Relaxed surfaces of Li5AgAl2In4Te12 (I-4)

Miller indices refer to the conventional cell with roughly a = 6.4 Å, c = 37.4 Å. A slab's termination, or an adsorbate's site, needn't be the most stable one. Unless it was free, the lattice is the bulk crystal's, which may come from another functional.

A (103) slab (2 Ag, 4 Al, 8 In, 10 Li and 24 Te atoms), relaxed in r2SCAN with the first 21 atoms held:
48
Lattice="6.4477 0 0 -3.2239 21.042 0 0 0 27.2842" pbc="T T F"
In 0 2.632 11.528
In 3.224 9.519 11.462
Al 0 16.597 11.495
Te 4.925 7.385 12.133
Te 1.61 0.448 12.231
Te 1.508 14.552 12.204
Li 3.224 5.335 12.926
Li 0 12.351 12.928
Li 3.224 19.36 12.925
Te -1.57 17.227 13.519
Te 1.595 10.214 13.634
Te 4.871 3.26 13.768
Li 0 8.07 14.342
Li 3.224 1.118 14.374
Ag 3.224 15.115 14.358
Te 1.523 5.871 15.058
Te -1.508 13.031 15.142
Te 1.614 20.024 15.065
Al 0 3.853 15.789
In 3.224 10.905 15.809
In 0 17.842 15.77
Te 5.273 6.016 7.845
Li 3.229 7.632 7.985
Li 3.632 4.235 9.04
Te 5.018 1.818 9.234
Te 1.403 8.948 9.399
Te -1.484 16.11 9.439
Al -0.042 6.806 9.999
Te -1.494 11.604 10.6
In 0.494 20.885 10.59
In 3.726 14.022 10.66
Te 1.715 18.458 10.686
Te 1.587 4.813 10.79
Te 4.836 8.711 16.509
Te 1.595 15.67 16.542
Te 1.707 1.995 16.637
In -2.743 20.628 16.724
In 3.155 6.537 17.289
Al -0.07 13.708 17.272
Te 4.806 4.259 17.78
Te 1.405 11.57 17.893
Te -1.443 18.632 18.061
Li 3.629 16.231 18.305
Li 0.298 9.037 18.489
Ag 3.342 12.991 18.959
Li 0.104 5.517 19.34
Te -1.069 14.523 19.501
Te 1.988 7.284 19.65

A (100) slab (4 Ag, 8 Al, 16 In, 20 Li and 48 Te atoms), relaxed in r2SCAN with the first 36 atoms held:
96
Lattice="6.4477 0 0 0 37.3752 0 0 0 27.2996" pbc="T T F"
Ag 0 0 12.038
In 3.224 3.071 12.038
In 0 6.301 12.038
Li 3.224 9.344 12.038
Li 0 12.424 12.038
In 3.224 15.616 12.038
Al 0 18.688 12.038
Li 3.224 21.799 12.038
Li 0 24.952 12.038
Al 3.224 28.031 12.038
In 0 31.074 12.038
Li 3.224 34.264 12.038
Te 4.878 20.178 13.545
Te 1.508 17.197 13.608
Te 1.614 23.372 13.633
Te 4.801 26.575 13.561
Te 1.701 29.487 13.615
Te 4.819 32.69 13.648
Te 1.61 4.685 13.667
Te 4.871 7.888 13.739
Te 1.523 10.8 13.685
Te 4.853 14.003 13.652
Te 1.716 35.885 13.692
Te 4.794 1.49 13.754
Al 3.224 0 15.262
Li 0 3.112 15.262
Li 3.224 6.264 15.262
Al 0 9.344 15.262
In 3.224 12.387 15.262
Li 0 15.576 15.262
Ag 3.224 18.688 15.262
In 0 21.759 15.262
In 3.224 24.988 15.262
Li 0 28.031 15.262
Li 3.224 31.111 15.262
In 0 34.304 15.262
Te 0.835 5.369 7.023
Te 1.424 10.531 7.057
Te 4.004 33.727 7.084
Te 5.274 7.272 7.182
Te 5.418 0.717 7.315
Te 1.941 35.798 7.356
In 6.336 22.16 8.05
Li 6.377 3.134 8.501
Li 3.016 6.122 8.636
Al 0.055 8.978 8.689
In 6.161 34.634 8.726
Al 3.544 0.074 8.924
Li 6.418 15.24 8.963
Li 3.4 31.692 8.993
In 2.856 11.541 9.083
In 2.146 23.984 9.269
Ag 3.196 18.869 10.025
Li 5.299 26.627 10.013
Te 1.719 1.528 10.235
Te 4.852 23.711 10.207
Te 5.089 10.632 10.334
Te 1.783 13.87 10.287
Te 1.348 32.804 10.331
Te 4.833 4.665 10.413
Te 1.676 7.869 10.409
Te 5.062 17.065 10.401
Te 1.663 26.671 10.407
Te 4.7 29.499 10.422
Te 1.185 20.435 10.486
Te 4.671 35.89 10.692
Te 5.001 17.203 16.608
Te 2.039 1.747 16.814
Te 1.561 7.983 16.893
Te 4.971 10.812 16.877
Te 4.839 23.353 16.886
Te 1.548 26.556 16.891
Te 4.609 35.753 16.899
Te 1.876 14.117 16.969
Te 4.583 29.319 16.966
Te 1.441 32.557 17.012
Te 4.82 5.023 17.093
Te 1.505 20.216 17.065
Ag 0.028 0.182 17.275
Li 4.373 7.939 17.287
In 1.077 5.296 18.03
In 0.368 30.228 18.217
Li 6.272 13.005 18.306
Li 3.253 33.927 18.337
Al 6.127 18.762 18.376
In 3.511 15.947 18.573
Al 3.169 27.666 18.611
Li 0.208 24.81 18.663
Li 3.295 21.822 18.799
In 3.335 3.472 19.25
Te 1.283 17.11 19.944
Te 4.253 19.405 19.985
Te 4.398 25.96 20.117
Te 5.668 15.039 20.216
Te 1.8 29.219 20.243
Te 2.389 24.057 20.276

A (103) slab (2 Ag, 4 Al, 8 In, 10 Li and 24 Te atoms), relaxed in r2SCAN with the first 18 atoms held:
48
Lattice="6.4477 0 0 -3.2239 21.042 0 0 0 25.1681" pbc="T T F"
Li 3.224 2.371 10.794
Li 0 9.388 10.796
Li 3.224 16.397 10.793
Te -1.57 14.264 11.387
Te 1.595 7.251 11.502
Te 4.871 0.296 11.636
Li 0 5.106 12.21
Ag 3.224 12.151 12.226
Li 0 19.196 12.242
Te 1.523 2.907 12.926
Te 1.614 17.061 12.933
Te -1.508 10.067 13.01
In 0 14.879 13.637
Al 0 0.889 13.657
In 3.224 7.942 13.677
Te -1.647 19.938 14.341
Te 4.853 5.767 14.369
Te 1.57 12.686 14.435
Te 1.486 6.012 7.221
Te 1.594 20.142 7.196
Te -1.507 13.229 7.316
Te 1.672 1.9 8.451
Te 4.959 8.791 8.457
Te 1.699 15.657 8.527
In 0.439 18.093 8.545
Al 0.444 4.138 8.561
In 3.682 11.21 8.63
In 3.23 6.751 9.263
Al 0.021 13.802 9.323
In 3.212 20.879 9.327
Te 4.831 4.497 10.038
Te 1.413 11.65 10.119
Te -1.711 18.607 10.17
In 3.106 3.666 15.139
Al -0.072 10.723 15.147
In 3.115 17.817 15.192
Te 4.876 1.478 15.684
Te 1.395 8.568 15.751
Te -1.693 15.555 15.79
Li 3.614 13.104 16.221
Li 0.337 20.189 16.248
Li 0.266 6.09 16.396
Ag 3.35 9.924 16.86
Li 0.131 2.571 17.396
Te -1.056 11.437 17.422
Li 0.097 16.669 17.395
Te 2.004 4.362 17.545
Te 1.951 18.476 17.579

A (110) slab (3 Ag, 6 Al, 12 In, 15 Li and 36 Te atoms), relaxed in r2SCAN with the first 24 atoms held:
72
Lattice="9.1185 0 0 -4.5592 18.6876 0 0 0 25.9895" pbc="T T F"
Ag 0 0 11.847
Al 4.559 0 11.847
Te 2.383 1.49 11.803
In 0 6.301 11.847
Li 4.559 6.264 11.847
Te 2.318 7.888 11.759
Li 0 12.424 11.847
In 4.559 12.387 11.847
Te 2.269 14.003 11.834
Te 6.735 1.49 11.891
Te 6.801 7.888 11.935
Te -2.269 14.003 11.86
Te -0.044 17.197 14.023
In 2.28 3.071 14.127
Li 6.839 3.112 14.127
Te -0.013 4.685 14.137
Te 4.573 4.685 14.116
Al -2.28 9.344 14.127
Li 2.28 9.344 14.127
Te -0.088 10.8 14.089
Li -2.28 15.576 14.127
In 2.28 15.616 14.127
Te 4.647 10.8 14.165
Te 4.603 17.197 14.23
Te 2.083 1.592 6.92
Te 6.858 7.976 6.929
Te 2.37 14.175 6.925
Te 6.903 1.55 7.233
Te -2.204 14.097 7.205
Te 2.252 8.021 7.331
Li 4.514 12.689 7.614
Li -0.109 6.533 7.659
In 4.682 6.781 7.85
In 0.224 12.905 7.817
Al 0.067 0.471 7.877
Ag 4.352 0.477 7.911
Li 2.232 2.924 9.353
Li 6.843 9.233 9.404
Li 2.315 15.43 9.38
In -2.265 15.611 9.55
Te 4.49 17.149 9.495
In 6.784 3.093 9.571
Te 0.013 4.625 9.597
Te 4.435 4.636 9.582
Al 2.257 9.362 9.57
Te 0.04 10.793 9.608
Te 4.484 10.765 9.559
Te 0.092 17.136 9.73
Te 6.799 1.413 16.339
Te 6.905 7.838 16.278
Al 9.061 0.042 16.385
Te 2.179 1.439 16.402
In 4.556 6.303 16.42
In -0.028 12.412 16.403
Te -2.356 13.987 16.394
Te 2.309 13.96 16.386
Te 2.201 7.852 16.473
Li 0.009 6.133 16.581
Li 4.541 12.27 16.606
Ag -0.103 18.352 16.63
In 7.02 3.545 18.106
Al 2.4 9.828 18.128
In -2.071 16.192 18.05
Li 2.21 3.37 18.342
Li 6.755 9.601 18.349
Li 2.234 15.911 18.283
Te 4.6 17.389 18.62
Te 4.61 4.766 18.75
Te 0.131 10.905 18.762
Te 0.041 4.825 19.013
Te 4.452 10.893 19.005
Te 0.084 17.282 19.177

A (105) slab (3 Ag, 6 Al, 12 In, 15 Li and 36 Te atoms), relaxed in r2SCAN with the first 29 atoms held:
72
Lattice="6.4477 0 0 -3.2239 24.6791 0 0 0 28.7679" pbc="T T F"
Te 4.878 5.872 11.477
Ag 3.224 3.622 11.803
Te 4.94 1.413 12.082
In 0 23.87 12.238
Te 1.629 21.594 12.407
In 0 19.319 12.57
Te 1.701 17.087 12.728
Li 0 14.909 13.024
Te 1.647 12.695 13.361
Li 0 10.471 13.453
Te 1.614 8.234 13.63
In 0 5.948 13.809
Te 1.57 3.63 14.076
Al 0 1.517 14.244
Te -1.716 24.042 14.46
Li 3.224 21.734 14.653
Te -1.629 19.491 14.845
Li 3.224 17.241 15.035
Te -1.701 14.936 15.222
Al 3.224 12.803 15.465
Te 4.801 10.706 15.667
In 3.224 8.393 15.919
Te 4.834 6.106 16.096
Li 3.224 3.873 16.277
Te 4.878 1.66 16.359
Ag 0 24.09 16.686
Te 1.716 21.881 16.965
In 0 19.659 17.121
Te 1.629 17.383 17.289
Te 4.827 1.124 7.338
Te 4.909 5.709 7.263
Te 1.773 21.264 7.569
In 3.635 3.468 8.118
Te 1.975 16.854 8.231
In 0.444 23.436 8.261
Li 0.394 19.03 8.487
Te 1.704 12.398 8.674
Te 1.641 7.848 8.932
Li 0.323 14.856 8.88
Al -0.006 5.848 9.344
In 0.367 10.193 9.58
Li -0.047 1.23 9.663
Te 1.379 3.579 9.672
Li 3.108 21.333 10.003
Te -1.686 23.7 9.993
Te -1.694 19.141 10.34
Al 3.135 17.026 10.474
Te -1.622 14.966 10.81
In 3.22 12.734 11.031
Li 3.134 7.988 11.294
Te 4.7 10.295 11.302
Te 1.69 12.902 17.585
In -0.112 15.133 17.581
Li -0.094 10.837 18.05
Te 1.617 8.5 18.228
Te 1.481 4.042 18.396
Li -0.069 6.339 18.44
In 0.016 1.613 18.689
Te -1.609 24.048 18.954
Al 3.135 21.982 19.201
Te -1.829 19.771 19.301
Li 3.427 17.139 19.365
Li 3.634 13.011 19.57
Al 3.671 8.696 19.773
Te -1.301 15.2 20.02
In 3.609 4.194 20.092
Te 4.924 10.699 20.443
Ag 0.097 20.927 20.672
Te 4.785 6.571 20.786
Li 0.401 24.239 20.82
Te 4.944 2 21.037
Te 2.139 22.291 21.556

A (106) slab (5 Ag, 10 Al, 20 In, 25 Li and 60 Te atoms), relaxed in r2SCAN with the first 24 atoms held:
120
Lattice="6.4477 0 0 0 53.7917 0 0 0 23.6153" pbc="T T F"
Te 1.701 37.903 11.703
In 0 40.139 11.749
Te 1.654 51.424 11.68
Te 1.61 2.084 11.822
Te 1.577 6.704 11.812
Al 0 8.811 11.801
Te 1.523 10.956 11.752
Li 0 13.269 11.776
Te 1.595 15.527 11.79
Li 0 17.778 11.803
Te 1.508 20.094 11.82
Al 0 22.259 11.801
Te 1.57 24.378 11.825
In 0 26.711 11.769
Te 1.614 29.004 11.798
Li 0 31.248 11.826
Li 0 35.707 11.801
Te 1.629 42.42 11.793
In 0 44.702 11.832
Ag 0 49.155 11.801
Li 0 53.635 11.799
In 0 4.378 11.852
Te 1.647 33.472 11.935
Te 1.716 46.929 11.878
Te 1.725 24.766 6.933
Te 1.78 42.477 6.939
Te 1.829 2.247 7.008
Te 1.816 6.767 6.979
Te 1.561 11.298 7.115
Te 1.854 20.172 7.065
Te 1.603 28.917 7.106
Te 1.615 47.009 7.12
Te 1.607 15.513 7.225
Te 1.971 38.007 7.214
Te 1.693 33.511 7.255
Te 1.812 51.497 7.379
Li 0.393 4.478 7.635
Li 0.318 18.034 7.58
Li 0.409 40.181 7.637
Li 0.453 22.411 7.66
Li 0.321 35.951 7.657
In 0.442 44.574 7.831
Ag 0.467 0.1 7.909
In 0.46 8.837 7.914
Al 0.495 26.694 7.894
Al 0.402 13.395 7.996
In 0.397 31.215 8.012
In 0.419 49.252 8.145
In 3.121 2.185 9.393
Li 3.106 6.586 9.432
In 3.139 20.188 9.442
Ag 2.979 24.456 9.39
Te 4.878 26.728 9.428
Al 3.159 38.015 9.444
Li 3.109 42.348 9.374
Li 3.162 11.069 9.488
Te 4.816 13.306 9.528
In 3.252 15.7 9.516
Li 3.179 28.909 9.489
Te 4.767 40.127 9.498
Li 3.157 46.912 9.482
Te 4.832 4.428 9.565
Te 4.879 17.918 9.575
Te 4.929 22.376 9.643
In 3.239 33.672 9.601
Te 4.834 35.924 9.604
Te 4.762 44.692 9.565
Al 3.256 51.563 9.568
Te 4.784 53.655 9.619
Te 4.826 8.865 9.715
Te 4.698 31.223 9.696
Te 4.603 49.263 9.673
Te 4.931 8.711 13.945
Te 4.855 22.208 13.918
Te 4.658 35.562 13.928
Te 4.693 53.633 13.932
Te 4.879 13.148 14.004
Te 4.82 17.808 14.044
Te 4.81 31.22 14.037
Al 3.257 33.288 14.034
Te 4.74 40.144 14.006
In 3.223 51.193 14.019
In 3.12 10.887 14.141
In 3.286 15.393 14.05
Te 4.84 26.669 14.061
Li 3.155 37.895 14.098
Te 4.755 44.705 14.074
Al 3.164 46.837 14.149
Te 4.827 48.943 14.059
Li 3.142 2.13 14.154
Te 4.842 4.298 14.177
Li 3.126 6.603 14.201
Ag 3.022 20.052 14.176
Li 3.151 24.496 14.187
In 3.119 28.909 14.233
Li 3.077 42.493 14.231
Al 0.416 17.697 15.578
In 0.407 35.549 15.563
In 0.369 53.63 15.641
Al 0.441 4.349 15.73
In 0.531 22.229 15.684
Ag 0.561 44.618 15.705
In 0.409 40.24 15.75
Li 0.405 8.683 15.968
Li 0.333 13.042 15.989
Li 0.435 26.601 15.985
Li 0.305 30.961 15.97
Li 0.332 48.908 15.968
Te 1.836 33.31 16.246
Te 1.621 15.572 16.327
Te 1.991 46.854 16.393
Te 1.689 51.343 16.378
Te 1.562 2.142 16.541
Te 1.859 10.902 16.532
Te 1.614 37.82 16.495
Te 1.692 6.297 16.572
Te 1.553 19.767 16.577
Te 1.864 24.313 16.623
Te 1.823 28.852 16.602
Te 1.743 42.341 16.671
